Relaxed structures: Mg2ScPO2

Hydrostatic pressure was applied to Mg2ScPO2. The atoms and the lattice relaxed at each pressure.

Mg2ScPO2 (I4/mmm), unstable to distortion according to a learned potential, relaxed in r2SCAN (VASP):
{"group": "I4/mmm", "cell": {"a": 3.839, "c": 11.033}, "sites": [["Mg", "4d", 0, 0.5, 0.25], ["O", "4e", 0, 0, 0.3043], ["P", "2a", 0, 0, 0], ["Sc", "2b", 0, 0, 0.5]]}

Mg2ScPO2 (I4/mmm), at 4 GPa, relaxed in r2SCAN (VASP):
{"group": "I4/mmm", "cell": {"a": 3.807, "c": 10.874}, "sites": [["Mg", "4d", 0, 0.5, 0.25], ["O", "4e", 0, 0, 0.3041], ["P", "2a", 0, 0, 0], ["Sc", "2b", 0, 0, 0.5]]}

Mg2ScPO2 (I4/mmm), at 8 GPa, relaxed in r2SCAN (VASP):
{"group": "I4/mmm", "cell": {"a": 3.779, "c": 10.738}, "sites": [["Mg", "4d", 0, 0.5, 0.25], ["O", "4e", 0, 0, 0.3038], ["P", "2a", 0, 0, 0], ["Sc", "2b", 0, 0, 0.5]]}

Mg2ScPO2 (I4/mmm), at 8 GPa, relaxed in PBEsol (VASP):
{"group": "I4/mmm", "cell": {"a": 3.778, "c": 10.628}, "sites": [["Mg", "4d", 0, 0.5, 0.25], ["O", "4e", 0, 0, 0.3041], ["P", "2a", 0, 0, 0], ["Sc", "2b", 0, 0, 0.5]]}

Mg2ScPO2 (I4/mmm), at 16 GPa, relaxed in r2SCAN (VASP):
{"group": "I4/mmm", "cell": {"a": 3.73, "c": 10.51}, "sites": [["Mg", "4d", 0, 0.5, 0.25], ["O", "4e", 0, 0, 0.3031], ["P", "2a", 0, 0, 0], ["Sc", "2b", 0, 0, 0.5]]}

Mg2ScPO2 (I4/mmm), at 16 GPa, relaxed in PBEsol (VASP):
{"group": "I4/mmm", "cell": {"a": 3.728, "c": 10.402}, "sites": [["Mg", "4d", 0, 0.5, 0.25], ["O", "4e", 0, 0, 0.3033], ["P", "2a", 0, 0, 0], ["Sc", "2b", 0, 0, 0.5]]}
